Relaxed crystal structures

Nb10Ge7 (P-31m), relaxed in r2SCAN:
{"group": "P-31m", "cell": {"a": 7.807, "c": 5.39}, "sites": [["Nb", "2c", "1/3", "2/3", 0], ["Nb", "2d", "1/3", "2/3", 0.5], ["Nb", "6k", 0.2628, 0, 0.2716], ["Ge", "1a", 0, 0, 0], ["Ge", "6k", 0.391, 0, 0.7536]]}

TaGeSi (P6122), relaxed in r2SCAN:
{"group": "P6_122", "cell": {"a": 4.875, "c": 13.304}, "sites": [["Ta", "6b", 0.5029, 1.0058, 0.25], ["Si", "6b", 0.1599, 0.3198, 0.25], ["Ge", "6b", 0.8382, 0.6764, 0.25]]}

Mo4Ge3Si5 (P4/nmm), relaxed in r2SCAN:
{"group": "P4/nmm", "origin": 2, "cell": {"a": 3.245, "c": 31.875}, "sites": [["Mo", "2c", 0.25, 0.25, 0.061], ["Mo", "2c", 0.25, 0.25, 0.305], ["Mo", "2c", 0.25, 0.25, 0.5648], ["Mo", "2c", 0.25, 0.25, 0.8169], ["Si", "2c", 0.25, 0.25, 0.9791], ["Si", "2c", 0.25, 0.25, 0.143], ["Si", "2c", 0.25, 0.25, 0.2233], ["Si", "2c", 0.25, 0.25, 0.7354], ["Si", "2c", 0.25, 0.25, 0.8989], ["Ge", "2c", 0.25, 0.25, 0.3932], ["Ge", "2c", 0.25, 0.25, 0.477], ["Ge", "2c", 0.25, 0.25, 0.6533]]}

VMo7Ge6Si10 (Pmma), relaxed in r2SCAN:
{"group": "Pmma", "cell": {"a": 4.574, "b": 4.573, "c": 31.917}, "sites": [["V", "2e", 0.25, 0, 0.5648], ["Mo", "2e", 0.25, 0, 0.061], ["Mo", "2e", 0.25, 0, 0.305], ["Mo", "2e", 0.25, 0, 0.8169], ["Mo", "2f", 0.25, 0.5, 0.939], ["Mo", "2f", 0.25, 0.5, 0.6951], ["Mo", "2f", 0.25, 0.5, 0.4353], ["Mo", "2f", 0.25, 0.5, 0.1831], ["Si", "2e", 0.25, 0, 0.9791], ["Si", "2e", 0.25, 0, 0.1431], ["Si", "2e", 0.25, 0, 0.2238], ["Si", "2e", 0.25, 0, 0.7348], ["Si", "2e", 0.25, 0, 0.8986], ["Si", "2f", 0.25, 0.5, 0.0209], ["Si", "2f", 0.25, 0.5, 0.8569], ["Si", "2f", 0.25, 0.5, 0.7762], ["Si", "2f", 0.25, 0.5, 0.2649], ["Si", "2f", 0.25, 0.5, 0.1013], ["Ge", "2e", 0.25, 0, 0.3945], ["Ge", "2e", 0.25, 0, 0.4777], ["Ge", "2e", 0.25, 0, 0.6518], ["Ge", "2f", 0.25, 0.5, 0.6059], ["Ge", "2f", 0.25, 0.5, 0.5233], ["Ge", "2f", 0.25, 0.5, 0.3473]]}

TiMoGe4 (P6222), relaxed in r2SCAN:
{"group": "P6_222", "cell": {"a": 4.89, "c": 13.344}, "sites": [["Ti", "3d", 0.5, 0, 0.5], ["Mo", "3c", 0.5, 0, 0], ["Ge", "6j", 0.1591, 0.3182, 0.5], ["Ge", "6i", 0.169, 0.338, 0]]}

NbGeSb (P4/nmm), relaxed in revTPSS:
{"group": "P4/nmm", "origin": 2, "cell": {"a": 3.71, "c": 8.227}, "sites": [["Nb", "2c", 0.25, 0.25, 0.2442], ["Sb", "2c", 0.25, 0.25, 0.6137], ["Ge", "2a", 0.75, 0.25, 0]]}

TaGeSb (P4/nmm), relaxed in revTPSS:
{"group": "P4/nmm", "origin": 2, "cell": {"a": 3.719, "c": 8.157}, "sites": [["Ta", "2c", 0.25, 0.25, 0.244], ["Sb", "2c", 0.25, 0.25, 0.6142], ["Ge", "2a", 0.75, 0.25, 0]]}

NbGeSb (Pnma), relaxed in r2SCAN:
{"group": "Pnma", "cell": {"a": 6.867, "b": 3.735, "c": 8.99}, "sites": [["Nb", "4c", 0.2516, 0.25, 0.3355], ["Ge", "4c", 0.8816, 0.25, 0.4602], ["Sb", "4c", 0.4273, 0.25, 0.6368]]}

NbGeSb (I4/mmm), relaxed in r2SCAN:
{"group": "I4/mmm", "cell": {"a": 3.755, "c": 16.405}, "sites": [["Nb", "4e", 0, 0, 0.1234], ["Sb", "4e", 0, 0, 0.3051], ["Ge", "4c", 0, 0.5, 0]]}
